Relaxed point defects in BaGe2O5 (Cmce)

Each is one defect in a periodic cell, named by the atoms that it adds and removes. Nearby atoms may have rearranged, and its site needn't be the most stable one. Unless it was free, the lattice is the bulk crystal's, which may come from another functional.

Nb in place of one Ge atom (Ba12Ge23NbO60, charge +1), loosely relaxed in r2SCAN:
96
Lattice="-8.319 -4.937 0 8.319 -4.937 0 0 0 14.3577" pbc="T T T"
Ba 0 -8.247 1.242
Ba -2.763 -3.302 1.189
Ba 2.764 -3.302 1.189
O -4.117 -5.814 1.34
O 4.117 -5.813 1.34
O -1.344 -0.879 1.345
O 1.345 -0.878 1.345
O -2.775 -8.187 1.442
O 2.775 -8.187 1.442
O -1.429 -5.818 1.351
O 1.429 -5.818 1.352
O 0 -3.255 1.443
Ge -5.545 -4.955 2.028
Ge 0 -4.956 2.037
Ge 5.545 -4.955 2.028
Ge -2.774 -6.617 2.62
Ge 2.775 -6.617 2.62
Ge 0 -1.684 2.616
O -2.773 -4.961 3.423
O 2.773 -4.961 3.423
O 0 -0.025 3.422
O -4.162 -7.358 3.595
O -1.385 -7.36 3.597
O 1.387 -7.36 3.598
O 4.163 -7.358 3.593
O -1.386 -2.421 3.599
O 1.387 -2.421 3.597
O -5.546 -4.961 3.772
O 0 -4.961 3.78
O 5.546 -4.962 3.772
Ge 0 -6.62 4.58
Ge -2.772 -1.682 4.581
Ge 2.772 -1.682 4.581
Ge -2.775 -4.961 5.167
Ge 2.775 -4.961 5.167
Ge 0 -0.026 5.166
O 0 -8.193 5.751
O -4.203 -5.824 5.849
O 4.203 -5.824 5.848
O -2.771 -3.257 5.754
O 2.77 -3.257 5.754
O -1.346 -5.824 5.85
O 1.346 -5.823 5.851
O -1.427 -0.883 5.852
O 1.428 -0.884 5.851
Ba -5.54 -3.318 5.992
Ba 0 -3.307 6.009
Ba 5.54 -3.319 5.992
Ba 0 -6.563 8.215
Ba -2.757 -1.637 8.288
Ba 2.758 -1.637 8.287
O -1.436 -8.989 8.49
O 1.436 -8.989 8.489
O -4.173 -4.076 8.49
O -1.334 -4.085 8.533
O 1.334 -4.084 8.533
O 4.173 -4.075 8.49
O -2.788 -6.626 8.586
O 2.789 -6.626 8.586
O 0.001 -1.704 8.582
Ge 0.001 -9.869 9.128
Ge -2.761 -4.938 9.222
Ge 2.762 -4.938 9.222
Ge -5.458 -3.275 9.704
Ge 5.459 -3.276 9.704
Ge 0.001 -3.275 9.788
O -5.555 -4.894 10.577
O 0.001 -4.922 10.649
O 5.557 -4.894 10.576
O -1.441 -7.467 10.693
O 1.443 -7.467 10.693
O -4.142 -2.517 10.74
O 4.146 -2.517 10.744
O -1.377 -2.516 10.767
O 1.378 -2.517 10.768
O 0.001 -9.851 10.883
O -2.773 -4.919 10.969
O 2.775 -4.919 10.969
Nb 0.001 -8.088 11.753
Ge -2.767 -3.234 11.756
Ge 2.768 -3.234 11.757
Ge -5.489 -4.905 12.323
Ge 5.49 -4.905 12.323
Ge 0.001 -4.782 12.393
O -2.798 -1.661 12.912
O 2.798 -1.66 12.912
O 0 -6.464 13.029
O -4.095 -4.02 13.025
O 4.096 -4.021 13.026
O -1.415 -9.01 13.062
O 1.416 -9.01 13.062
O -1.449 -3.979 13.06
O 1.451 -3.981 13.061
Ba 0 -1.588 13.25
Ba -2.803 -6.525 13.317
Ba 2.804 -6.525 13.318

Nb in place of one Ge atom (Ba12Ge23NbO60, charge -1), loosely relaxed in r2SCAN:
96
Lattice="-8.319 -4.937 0 8.319 -4.937 0 0 0 14.3577" pbc="T T T"
Ba -2.758 -3.292 1.196
Ba 2.758 -3.292 1.195
Ba 0.001 -8.247 1.254
O -4.122 -5.802 1.332
O -1.427 -5.805 1.327
O 1.428 -5.806 1.328
O 4.123 -5.801 1.332
O -2.779 -8.183 1.426
O 2.78 -8.183 1.425
O -1.315 -0.824 1.438
O 1.316 -0.824 1.437
O 0 -3.228 1.465
Ge 0 -4.939 2.021
Ge -5.528 -4.938 2.06
Ge 5.529 -4.937 2.06
Ge -2.777 -6.606 2.601
Ge 2.778 -6.606 2.602
Ge 0 -1.624 2.766
O -2.769 -4.957 3.409
O 2.77 -4.957 3.41
O -4.168 -7.352 3.567
O -1.386 -7.354 3.559
O 1.389 -7.354 3.56
O 4.169 -7.352 3.566
O -1.411 -2.45 3.604
O 1.412 -2.45 3.604
O 0 -0.073 3.738
O -5.51 -4.958 3.796
O 0 -4.968 3.764
O 5.511 -4.958 3.796
Ge 0.001 -6.627 4.569
Ge -2.78 -1.693 4.605
Ge 2.781 -1.693 4.605
Ge -2.774 -4.97 5.159
Ge 2.775 -4.97 5.159
Ge 0 -0.054 5.553
O 0.001 -8.091 5.766
O -4.171 -5.854 5.849
O 4.171 -5.855 5.849
O -1.341 -5.809 5.837
O 1.342 -5.809 5.838
O -2.8 -3.286 5.752
O 2.801 -3.286 5.752
O -1.544 -0.985 5.898
O 1.545 -0.984 5.897
Ba -5.53 -3.312 6.003
Ba 5.531 -3.312 6.003
Ba 0 -3.329 6.075
Ge 0 -9.793 8.293
Ba -0.001 -6.512 8.263
O -1.616 -8.818 8.406
O 1.615 -8.815 8.406
Ba -5.574 -6.534 8.384
Ba 5.574 -6.533 8.384
O -4.13 -4.001 8.509
O 4.131 -4.001 8.51
O -0.001 -1.823 8.546
O -2.841 -6.56 8.609
O 2.842 -6.56 8.608
O -1.34 -4.07 8.556
O 1.339 -4.071 8.556
Ge -2.765 -4.898 9.238
Ge 2.765 -4.898 9.238
Ge -2.851 -8.178 9.703
Ge 2.852 -8.177 9.703
Ge 0 -3.21 9.808
O 0.001 -9.664 10.288
O -5.522 -4.891 10.574
O 0 -4.877 10.637
O 5.524 -4.891 10.575
O -1.501 -7.406 10.753
O 1.504 -7.406 10.757
O -4.139 -2.52 10.792
O -1.375 -2.486 10.841
O 1.376 -2.487 10.84
O 4.142 -2.521 10.795
O -2.766 -4.913 10.989
O 2.766 -4.914 10.989
Nb 0 -8.327 11.529
Ge -2.762 -3.254 11.792
Ge 2.762 -3.255 11.792
Ge -5.472 -4.97 12.313
Ge 5.473 -4.97 12.314
Ge 0 -4.874 12.384
O 0 -6.556 12.958
O -6.957 -4.214 12.981
O 6.957 -4.213 12.982
O -2.817 -1.707 12.967
O 2.817 -1.707 12.966
O -4.107 -4.071 13.053
O 4.107 -4.072 13.054
O -1.437 -4.031 13.08
O 1.437 -4.032 13.08
Ba -2.741 -6.59 13.247
Ba 2.741 -6.59 13.248
Ba 0.001 -1.66 13.344

Nb in place of one Ge atom (Ba12Ge23NbO60, atomic moments summing to 0.9 μB), loosely relaxed in r2SCAN:
96
Lattice="-8.319 -4.937 0 8.319 -4.937 0 0 0 14.3577" pbc="T T T"
Ba 0.001 -8.251 1.147
Ba -2.772 -3.304 1.149
Ba 2.772 -3.301 1.148
O -4.119 -5.812 1.339
O -1.432 -5.816 1.348
O 1.433 -5.816 1.349
O 4.12 -5.812 1.339
O -1.345 -0.885 1.342
O 1.345 -0.883 1.342
O -2.774 -8.187 1.44
O 2.775 -8.187 1.44
O 0 -3.259 1.438
Ge -5.549 -4.955 2.025
Ge 0 -4.96 2.032
Ge 5.549 -4.954 2.025
Ge -2.775 -6.616 2.612
Ge 2.775 -6.617 2.612
Ge 0.001 -1.682 2.606
O -2.774 -4.96 3.419
O 2.775 -4.96 3.419
O 0 -0.021 3.411
O -4.16 -7.357 3.594
O -1.385 -7.359 3.591
O 1.387 -7.359 3.593
O 4.162 -7.357 3.592
O -1.383 -2.422 3.595
O 1.385 -2.422 3.594
O -5.547 -4.961 3.771
O 0 -4.964 3.777
O 5.548 -4.961 3.771
Ge 0 -6.624 4.576
Ge -2.77 -1.684 4.576
Ge 2.771 -1.684 4.576
Ge -2.774 -4.966 5.162
Ge 2.774 -4.965 5.162
Ge 0 -0.028 5.153
O 0 -8.199 5.751
O -4.204 -5.825 5.846
O -1.347 -5.829 5.848
O 1.347 -5.829 5.849
O 4.204 -5.825 5.845
O -2.772 -3.261 5.751
O 2.772 -3.261 5.751
O -1.425 -0.887 5.846
O 1.426 -0.887 5.846
Ba -5.543 -3.319 6.01
Ba 0 -3.324 6.026
Ba 5.544 -3.318 6.01
Ba -0.003 -6.561 8.282
Ba -2.761 -1.639 8.316
Ba 2.762 -1.64 8.316
O -1.431 -8.992 8.501
O 1.429 -8.991 8.501
O -4.184 -4.074 8.492
O -1.341 -4.091 8.519
O 1.341 -4.091 8.519
O 4.184 -4.074 8.493
O 0 -1.729 8.549
O -2.8 -6.625 8.57
O 2.799 -6.624 8.57
Ge -0.001 -0.017 9.144
Ge -2.767 -4.943 9.213
Ge 2.767 -4.942 9.213
Ge -5.47 -3.27 9.732
Ge 5.47 -3.27 9.732
Ge 0 -3.276 9.772
O -5.529 -4.908 10.582
O 0 -4.913 10.634
O 5.53 -4.909 10.581
O -4.111 -2.517 10.722
O -1.378 -2.518 10.748
O 1.379 -2.52 10.748
O 4.114 -2.518 10.725
O -1.52 -7.432 10.75
O 1.523 -7.43 10.753
O 0.001 -0.065 10.882
O -2.768 -4.917 10.957
O 2.769 -4.917 10.957
Nb -0.001 -8.135 11.742
Ge -2.759 -3.24 11.75
Ge 2.76 -3.24 11.751
Ge -5.484 -4.92 12.332
Ge 5.485 -4.918 12.331
Ge 0.001 -4.8 12.384
O -2.805 -1.678 12.91
O 2.806 -1.678 12.91
O -4.08 -4.031 13.013
O -1.443 -3.961 13.04
O 1.445 -3.963 13.042
O 4.08 -4.033 13.014
O 0 -6.439 13.052
O -6.872 -4.096 13.091
O 6.872 -4.097 13.092
Ba 0.003 -1.561 13.213
Ba -2.783 -6.541 13.263
Ba 2.782 -6.539 13.264

Nb in place of one Ge atom (Ba12Ge23NbO60, charge +1), relaxed in HSE06:
96
Lattice="-8.319 -4.937 0 8.319 -4.937 0 0 0 14.3577" pbc="T T T"
Ba -2.764 -3.307 1.206
Ba 2.764 -3.307 1.206
Ba 0 -8.253 1.257
O 4.119 -5.816 1.35
O -4.119 -5.816 1.35
O -1.427 -5.82 1.36
O 1.428 -5.821 1.361
O -1.345 -0.881 1.355
O 1.346 -0.881 1.354
O -2.774 -8.195 1.453
O 2.774 -8.194 1.453
O 0 -3.261 1.452
Ge -5.546 -4.961 2.029
Ge 0 -4.961 2.035
Ge 5.546 -4.961 2.03
Ge -2.774 -6.619 2.622
Ge 2.774 -6.619 2.623
Ge 0 -1.684 2.619
O -2.773 -4.97 3.426
O 2.773 -4.97 3.426
O 0 -0.034 3.428
O -4.161 -7.352 3.595
O -1.385 -7.354 3.596
O 1.386 -7.354 3.598
O 4.163 -7.352 3.593
O -1.385 -2.415 3.599
O 1.387 -2.415 3.597
O -5.546 -4.971 3.766
O 0 -4.97 3.772
O 5.546 -4.97 3.767
Ge 0 -6.62 4.575
Ge -2.772 -1.683 4.577
Ge 2.772 -1.683 4.577
Ge -2.775 -4.966 5.164
Ge 2.775 -4.966 5.164
Ge 0 -0.03 5.165
O 0 -8.199 5.741
O -2.771 -3.265 5.743
O 2.771 -3.265 5.743
O -4.2 -5.826 5.837
O -1.346 -5.825 5.838
O 1.347 -5.825 5.839
O 4.201 -5.826 5.837
O -1.427 -0.884 5.841
O 1.427 -0.885 5.84
Ba -5.54 -3.323 5.977
Ba 0 -3.311 5.995
Ba 5.54 -3.324 5.977
Ba 0 -6.552 8.214
Ba -5.558 -6.571 8.304
Ba 5.559 -6.571 8.304
O -1.433 -8.986 8.503
O 1.434 -8.986 8.503
O -4.173 -4.074 8.508
O -1.337 -4.082 8.542
O 1.337 -4.081 8.543
O 4.174 -4.073 8.508
O -2.786 -6.62 8.601
O 2.786 -6.62 8.6
O 0.001 -1.694 8.592
Ge 0 -9.864 9.132
Ge -2.759 -4.934 9.228
Ge 2.759 -4.934 9.228
Ge -5.459 -3.271 9.714
Ge 5.46 -3.272 9.714
Ge 0.001 -3.274 9.792
O -5.557 -4.882 10.585
O 0.001 -4.915 10.646
O 5.558 -4.883 10.585
O -1.428 -7.476 10.702
O 1.43 -7.476 10.703
O -4.142 -2.52 10.742
O 4.145 -2.52 10.745
O -1.376 -2.519 10.766
O 1.377 -2.52 10.768
O 0.001 -9.83 10.884
O -2.772 -4.912 10.967
O 2.774 -4.912 10.967
Nb 0.001 -8.091 11.744
Ge -2.766 -3.233 11.75
Ge 2.767 -3.233 11.751
Ge -5.493 -4.899 12.323
Ge 5.494 -4.9 12.323
Ge 0.001 -4.789 12.383
O -5.521 -6.59 12.901
O 5.521 -6.59 12.902
O -1.408 -9.003 13.041
O 1.409 -9.003 13.041
O 0 -6.474 13.001
O -4.098 -4.019 13.014
O -1.442 -3.978 13.045
O 1.444 -3.98 13.046
O 4.098 -4.02 13.015
Ba 0.001 -1.576 13.241
Ba -2.8 -6.522 13.311
Ba 2.801 -6.521 13.312

Nb in place of one Ge atom (Ba12Ge23NbO60, atomic moments summing to 0.9 μB), relaxed in HSE06:
96
Lattice="-8.319 -4.937 0 8.319 -4.937 0 0 0 14.3577" pbc="T T T"
Ba 0 -8.253 1.168
Ba -2.77 -3.309 1.165
Ba 2.77 -3.309 1.165
O -4.121 -5.817 1.347
O 4.121 -5.816 1.347
O -1.43 -5.82 1.357
O 1.43 -5.821 1.358
O 0 -3.267 1.45
O -1.346 -0.888 1.353
O 1.346 -0.887 1.352
O -2.774 -8.196 1.451
O 2.774 -8.196 1.451
Ge -5.548 -4.962 2.027
Ge 0 -4.966 2.033
Ge 5.549 -4.962 2.027
Ge -2.774 -6.62 2.615
Ge 2.774 -6.62 2.615
Ge 0 -1.685 2.61
O -2.773 -4.97 3.421
O 2.774 -4.97 3.421
O 0 -0.031 3.416
O -4.16 -7.353 3.593
O -1.386 -7.355 3.592
O 1.388 -7.355 3.595
O 4.161 -7.353 3.591
O -1.384 -2.416 3.595
O 1.385 -2.416 3.593
O -5.546 -4.971 3.765
O 0 -4.973 3.771
O 5.547 -4.971 3.765
Ge 0 -6.626 4.571
Ge -2.772 -1.686 4.572
Ge 2.772 -1.686 4.572
Ge -2.773 -4.971 5.159
Ge 2.773 -4.971 5.159
Ge 0 -0.032 5.153
O 0 -8.205 5.737
O -2.771 -3.269 5.738
O 2.771 -3.269 5.738
O -4.201 -5.827 5.833
O -1.346 -5.83 5.836
O 1.346 -5.829 5.837
O 4.201 -5.827 5.833
O -1.426 -0.886 5.833
O 1.427 -0.887 5.832
Ba -5.542 -3.324 6.002
Ba 0 -3.317 6.013
Ba 5.542 -3.323 6.002
Ba -5.558 -6.568 8.332
Ba 0 -6.57 8.286
Ba 5.558 -6.568 8.332
O -1.427 -8.99 8.516
O 1.426 -8.99 8.516
O -4.185 -4.07 8.505
O -1.342 -4.087 8.523
O 1.342 -4.087 8.524
O 4.185 -4.07 8.505
O -2.794 -6.617 8.588
O 2.794 -6.616 8.587
O 0 -1.707 8.564
Ge -2.767 -4.933 9.214
Ge 2.767 -4.933 9.214
Ge 0 -0.004 9.159
Ge -5.473 -3.267 9.744
Ge 5.473 -3.267 9.743
Ge 0 -3.269 9.774
O -5.528 -4.898 10.588
O 0 -4.905 10.627
O 5.529 -4.898 10.588
O -4.108 -2.519 10.718
O -1.38 -2.522 10.742
O 1.38 -2.523 10.743
O 4.111 -2.52 10.721
O -1.52 -7.447 10.77
O 1.522 -7.446 10.771
O 0.001 -0.051 10.892
O -2.765 -4.909 10.952
O 2.766 -4.909 10.951
Ge -2.76 -3.236 11.743
Ge 2.76 -3.237 11.744
Nb 0 -8.133 11.75
Ge -5.491 -4.913 12.33
Ge 5.491 -4.914 12.33
Ge 0.001 -4.796 12.369
O -2.808 -1.671 12.902
O 2.807 -1.67 12.901
O 0 -6.434 13.026
O -4.085 -4.03 13.003
O -1.439 -3.958 13.024
O 1.44 -3.959 13.025
O 4.085 -4.031 13.003
O -6.881 -4.097 13.082
O 6.881 -4.097 13.082
Ba -2.778 -6.536 13.244
Ba 2.779 -6.537 13.244
Ba 0.001 -1.565 13.193

Nb in place of one Ge atom (Ba12Ge23NbO60, charge -1), relaxed in HSE06:
96
Lattice="-8.319 -4.937 0 8.319 -4.937 0 0 0 14.3577" pbc="T T T"
Ba -2.758 -3.296 1.214
Ba 2.759 -3.296 1.214
Ba 0.001 -8.252 1.276
O -4.125 -5.804 1.346
O -1.426 -5.807 1.342
O 1.427 -5.808 1.342
O 4.126 -5.804 1.346
O -2.778 -8.19 1.439
O 2.779 -8.19 1.438
O 0.001 -3.235 1.474
O -1.314 -0.823 1.452
O 1.315 -0.822 1.452
Ge 0 -4.941 2.023
Ge -5.529 -4.942 2.064
Ge 5.53 -4.942 2.064
Ge -2.778 -6.609 2.607
Ge 2.779 -6.609 2.607
Ge 0.001 -1.618 2.779
O -2.769 -4.967 3.415
O 2.77 -4.967 3.415
O -4.168 -7.346 3.572
O -1.387 -7.349 3.561
O 1.389 -7.349 3.563
O 4.17 -7.346 3.57
O -1.41 -2.444 3.608
O 1.412 -2.444 3.607
O -5.512 -4.966 3.794
O 0 -4.978 3.76
O 5.512 -4.966 3.794
O 0 -0.081 3.756
Ge 0.001 -6.63 4.568
Ge -2.778 -1.692 4.606
Ge 2.779 -1.692 4.606
Ge -2.773 -4.974 5.158
Ge 2.774 -4.974 5.158
Ge 0.001 -0.057 5.568
O -2.8 -3.293 5.744
O 2.8 -3.293 5.743
O 0.001 -8.095 5.762
O -4.168 -5.855 5.84
O 4.169 -5.856 5.839
O -1.342 -5.81 5.829
O 1.343 -5.81 5.829
O -1.544 -0.988 5.896
O 1.545 -0.988 5.896
Ba -5.527 -3.315 5.992
Ba 5.528 -3.315 5.991
Ba 0 -3.337 6.066
Ge 0 -9.793 8.286
Ba 0 -6.498 8.261
O -1.613 -8.814 8.41
O 1.613 -8.812 8.41
Ba -5.573 -6.535 8.402
Ba 5.573 -6.534 8.402
O -4.131 -4 8.523
O 4.132 -4.001 8.523
O -2.841 -6.554 8.617
O 2.842 -6.554 8.617
O -1.342 -4.071 8.563
O 1.341 -4.072 8.562
O -0.001 -1.822 8.554
Ge -2.764 -4.896 9.239
Ge 2.764 -4.896 9.239
Ge -2.847 -8.176 9.704
Ge 2.848 -8.176 9.704
Ge 0 -3.209 9.809
O 0.001 -9.645 10.289
O -5.527 -4.883 10.575
O 0 -4.87 10.634
O 5.529 -4.883 10.575
O -1.485 -7.42 10.751
O 1.487 -7.42 10.754
O -4.142 -2.525 10.789
O -1.376 -2.492 10.838
O 1.376 -2.493 10.837
O 4.144 -2.526 10.791
O -2.766 -4.905 10.983
O 2.766 -4.905 10.982
Nb 0 -8.326 11.518
Ge -2.764 -3.251 11.784
Ge 2.764 -3.252 11.784
Ge -5.478 -4.964 12.307
Ge 5.478 -4.964 12.308
Ge 0 -4.876 12.376
O 0 -6.556 12.938
O -6.966 -4.209 12.952
O 6.966 -4.208 12.952
O -4.112 -4.069 13.036
O 4.112 -4.07 13.037
O -2.818 -1.699 12.951
O 2.818 -1.699 12.951
O -1.433 -4.027 13.061
O 1.433 -4.028 13.061
Ba -2.736 -6.584 13.235
Ba 2.736 -6.584 13.236
Ba 0.001 -1.653 13.344

One O vacancy (Ba12Ge24O59, charge +2), loosely relaxed in r2SCAN:
95
Lattice="-8.319 -4.937 0 8.319 -4.937 0 0 0 14.3577" pbc="T T T"
Ba 0.014 -8.261 0.962
Ba -2.698 -3.352 1.061
Ba 2.796 -3.266 1.074
O 4.229 -5.772 1.23
O -1.29 -0.896 1.306
O 1.382 -0.875 1.338
O -2.726 -8.17 1.44
O 1.434 -5.963 1.429
O -4.093 -5.796 1.356
O -1.395 -5.827 1.365
O 2.736 -8.172 1.49
O 0.047 -3.304 1.469
Ge 5.654 -4.928 2.009
Ge -5.525 -4.96 2.056
Ge 0.029 -4.996 2.07
Ge 3.025 -6.527 2.385
Ge -2.762 -6.612 2.604
Ge 0.022 -1.675 2.592
O 0.006 -9.854 3.373
O -2.721 -4.964 3.436
O 2.705 -5.028 3.357
O -1.336 -7.358 3.598
O 4.108 -7.357 3.574
O -4.15 -7.331 3.604
O -1.398 -2.393 3.571
O 1.387 -2.411 3.586
O 5.49 -4.963 3.74
O 0.06 -5.025 3.819
O -5.555 -4.917 3.803
Ge -2.787 -1.677 4.571
Ge 2.75 -1.675 4.585
Ge -0.255 -6.528 4.788
Ge 2.741 -4.996 5.106
Ge -0.023 -0.025 5.119
Ge -2.885 -4.929 5.167
O 0.034 -8.173 5.684
O 1.335 -5.963 5.746
O 2.722 -3.305 5.708
O -2.821 -3.234 5.735
O 4.165 -5.83 5.81
O 6.863 -5.796 5.82
O 1.388 -0.877 5.837
O -4.258 -5.836 5.871
O -1.461 -5.775 5.945
Ba 5.469 -3.355 6.116
Ba -0.027 -3.264 6.099
Ba -5.561 -3.329 6.216
Ba -5.56 -6.568 8.391
Ba -0.012 -6.559 8.446
Ba 5.542 -6.56 8.378
O -1.432 -8.986 8.5
O 1.419 -8.989 8.521
O -4.205 -4.054 8.52
O -1.354 -4.052 8.519
O 1.333 -4.063 8.499
O 4.193 -4.053 8.503
O -2.782 -6.617 8.613
O 2.769 -6.62 8.608
O -0.008 -1.683 8.606
Ge -0.013 -9.853 9.196
Ge -2.779 -4.916 9.21
Ge 2.767 -4.911 9.19
Ge -2.779 -8.188 9.78
Ge 2.773 -8.194 9.794
Ge -0.007 -3.254 9.786
O -5.545 -4.913 10.594
O -0.001 -4.908 10.599
O 5.548 -4.91 10.579
O -1.387 -7.451 10.762
O 1.386 -7.445 10.766
O -4.162 -2.514 10.774
O -1.387 -2.511 10.768
O 1.386 -2.52 10.767
O 4.158 -2.512 10.764
O -0.001 -9.849 10.939
O 2.773 -4.908 10.933
O -2.775 -4.91 10.954
Ge -0.001 -8.193 11.738
Ge 2.778 -3.255 11.748
Ge -2.768 -3.251 11.753
Ge -5.533 -4.917 12.338
Ge 0.005 -4.91 12.343
Ge 5.549 -4.915 12.323
O 0.004 -6.619 12.924
O -2.766 -1.679 12.92
O 2.78 -1.684 12.928
O -1.343 -8.991 13.013
O 1.353 -8.989 13.011
O -4.115 -4.05 13.034
O -1.421 -4.051 13.029
O 1.438 -4.063 13.035
O 4.125 -4.052 13.013
Ba 2.782 -6.557 13.089
Ba 0.012 -1.632 13.14
Ba -2.769 -6.558 13.155

One O vacancy (Ba12Ge24O59), loosely relaxed in r2SCAN:
95
Lattice="-8.319 -4.937 0 8.319 -4.937 0 0 0 14.3577" pbc="T T T"
Ba -0.002 -8.269 1.134
Ba -2.785 -3.337 1.149
Ba 2.78 -3.338 1.148
O -4.12 -5.843 1.325
O -1.429 -5.842 1.319
O 1.424 -5.843 1.321
O 4.116 -5.841 1.324
O -1.347 -0.903 1.328
O 1.343 -0.902 1.327
O -2.769 -8.22 1.418
O 2.764 -8.22 1.418
O -0.003 -3.275 1.426
Ge -5.546 -4.984 2.02
Ge -0.002 -4.984 2.012
Ge 5.542 -4.984 2.019
Ge -2.774 -6.64 2.593
Ge 2.77 -6.64 2.593
Ge -0.002 -1.702 2.61
O -2.774 -4.977 3.394
O 2.77 -4.977 3.394
O -0.002 -0.04 3.407
O -4.161 -7.372 3.579
O -1.385 -7.372 3.572
O 1.384 -7.372 3.576
O 4.16 -7.372 3.576
O -1.391 -2.437 3.585
O 1.389 -2.437 3.581
O -5.548 -4.974 3.763
O -0.002 -4.974 3.757
O 5.544 -4.974 3.763
Ge -0.002 -6.635 4.562
Ge -2.777 -1.696 4.571
Ge 2.773 -1.696 4.57
Ge -2.779 -4.97 5.138
Ge 2.774 -4.97 5.138
Ge -0.003 -0.033 5.155
O -0.002 -8.201 5.734
O -2.777 -3.27 5.734
O 2.773 -3.269 5.734
O -4.203 -5.83 5.834
O -1.349 -5.826 5.83
O 1.344 -5.824 5.832
O 4.199 -5.831 5.832
O -1.43 -0.896 5.84
O 1.425 -0.897 5.838
Ba -5.553 -3.314 6.048
Ba -0.002 -3.316 6.031
Ba 5.549 -3.315 6.047
Ba -5.595 -6.491 8.325
Ba -0.001 -6.547 8.318
Ba 5.592 -6.49 8.325
O -4.203 -4.008 8.498
O -1.35 -3.977 8.526
O 1.346 -3.977 8.528
O 4.2 -4.009 8.495
O -1.419 -8.92 8.555
O 1.415 -8.921 8.553
O -2.783 -6.563 8.598
O 2.78 -6.563 8.597
O -0.002 -1.563 8.753
Ge -2.775 -4.865 9.184
Ge 2.773 -4.865 9.184
Ge -0.001 -9.722 9.518
Ge -2.767 -8.16 9.748
Ge 2.762 -8.161 9.747
Ge -0.002 -3.178 9.808
O -5.616 -4.904 10.562
O -0.004 -4.867 10.574
O 5.609 -4.905 10.562
O -1.423 -7.4 10.792
O 1.415 -7.399 10.787
O -4.17 -2.515 10.77
O -1.377 -2.469 10.843
O 1.369 -2.471 10.849
O 4.16 -2.515 10.764
O -2.798 -4.892 10.931
O 2.792 -4.893 10.931
Ge -0.002 -8.213 11.657
Ge -2.783 -3.252 11.759
Ge 2.779 -3.253 11.76
Ge -5.533 -4.953 12.3
Ge 5.53 -4.953 12.3
Ge -0.001 -4.936 12.318
O -1.289 -9.098 12.911
O 1.286 -9.096 12.91
O -0.002 -6.651 12.894
O -2.803 -1.7 12.941
O 2.799 -1.7 12.942
O -4.139 -4.076 13.019
O -1.435 -4.091 13.026
O 1.432 -4.093 13.029
O 4.136 -4.074 13.017
Ba -2.754 -6.586 13.19
Ba 2.75 -6.586 13.19
Ba -0.001 -1.685 13.288

One O vacancy (Ba12Ge24O59, charge -2), loosely relaxed in r2SCAN:
95
Lattice="-8.319 -4.937 0 8.319 -4.937 0 0 0 14.3577" pbc="T T T"
Ba -2.751 -3.324 1.197
Ba 2.751 -3.324 1.197
Ba -0.001 -8.278 1.283
O -4.112 -5.827 1.301
O -1.425 -5.809 1.323
O 1.424 -5.81 1.323
O 4.111 -5.826 1.3
O -1.345 -0.889 1.33
O 1.344 -0.887 1.329
O -5.508 -3.288 1.355
O 5.507 -3.289 1.355
O 0 -3.283 1.451
Ge -5.542 -4.967 2
Ge 5.541 -4.967 2
Ge 0 -4.985 2.077
Ge -2.806 -6.62 2.583
Ge 2.805 -6.621 2.583
Ge -0.001 -1.705 2.67
O -2.793 -4.978 3.427
O 2.791 -4.98 3.426
O -4.19 -7.367 3.545
O -1.452 -7.403 3.496
O 1.45 -7.403 3.496
O 4.191 -7.368 3.542
O -0.001 -0.123 3.541
O -1.413 -2.5 3.553
O 1.412 -2.5 3.552
O -5.55 -4.993 3.74
O 5.549 -4.993 3.74
O -0.001 -5.073 3.816
Ge -0.001 -6.782 4.64
Ge -2.752 -1.713 4.588
Ge 2.752 -1.714 4.588
Ge -2.853 -4.945 5.185
Ge 2.853 -4.949 5.184
Ge 0 -9.871 5.378
O -2.899 -3.251 5.747
O 2.897 -3.257 5.747
O -4.267 -5.835 5.83
O 4.268 -5.837 5.829
O -1.468 -1.096 5.839
O 1.471 -1.093 5.84
Ba -2.676 -8.235 5.907
Ba 2.676 -8.243 5.908
O -1.523 -5.693 6.037
O 1.521 -5.695 6.037
Ba 0.001 -3.407 5.956
Ba -5.543 -6.546 8.225
Ba 0.001 -6.48 8.232
Ba 5.544 -6.546 8.224
O -1.426 -8.941 8.489
O 1.427 -8.941 8.488
O -4.204 -4.022 8.508
O -1.347 -4.003 8.54
O 1.347 -4.002 8.542
O 4.204 -4.023 8.507
O -2.781 -6.588 8.627
O 2.782 -6.588 8.627
O 0.001 -1.644 8.623
Ge 0.001 -9.807 9.175
Ge -2.776 -4.881 9.196
Ge 2.778 -4.881 9.196
Ge -2.776 -8.159 9.769
Ge 2.777 -8.159 9.769
Ge 0 -3.212 9.793
O -5.55 -4.892 10.567
O 0 -4.883 10.593
O 5.549 -4.892 10.567
O -1.39 -7.432 10.766
O 1.388 -7.432 10.763
O -4.164 -2.5 10.78
O -1.378 -2.486 10.799
O 1.376 -2.486 10.802
O 4.162 -2.5 10.777
O 0 -9.819 10.922
O -2.773 -4.889 10.944
O 2.772 -4.889 10.944
Ge 0 -8.17 11.745
Ge -2.773 -3.234 11.756
Ge 2.774 -3.234 11.757
Ge -5.543 -4.897 12.312
Ge 0.001 -4.892 12.337
Ge 5.544 -4.897 12.312
O 0 -6.599 12.919
O -2.779 -1.657 12.924
O 2.779 -1.657 12.924
O -1.345 -8.981 13.006
O 1.345 -8.98 13.005
O -4.116 -4.044 13.014
O -1.429 -4.037 13.03
O 1.429 -4.038 13.032
O 4.117 -4.043 13.012
Ba -2.765 -6.557 13.24
Ba 2.766 -6.557 13.24
Ba 0 -1.595 13.254
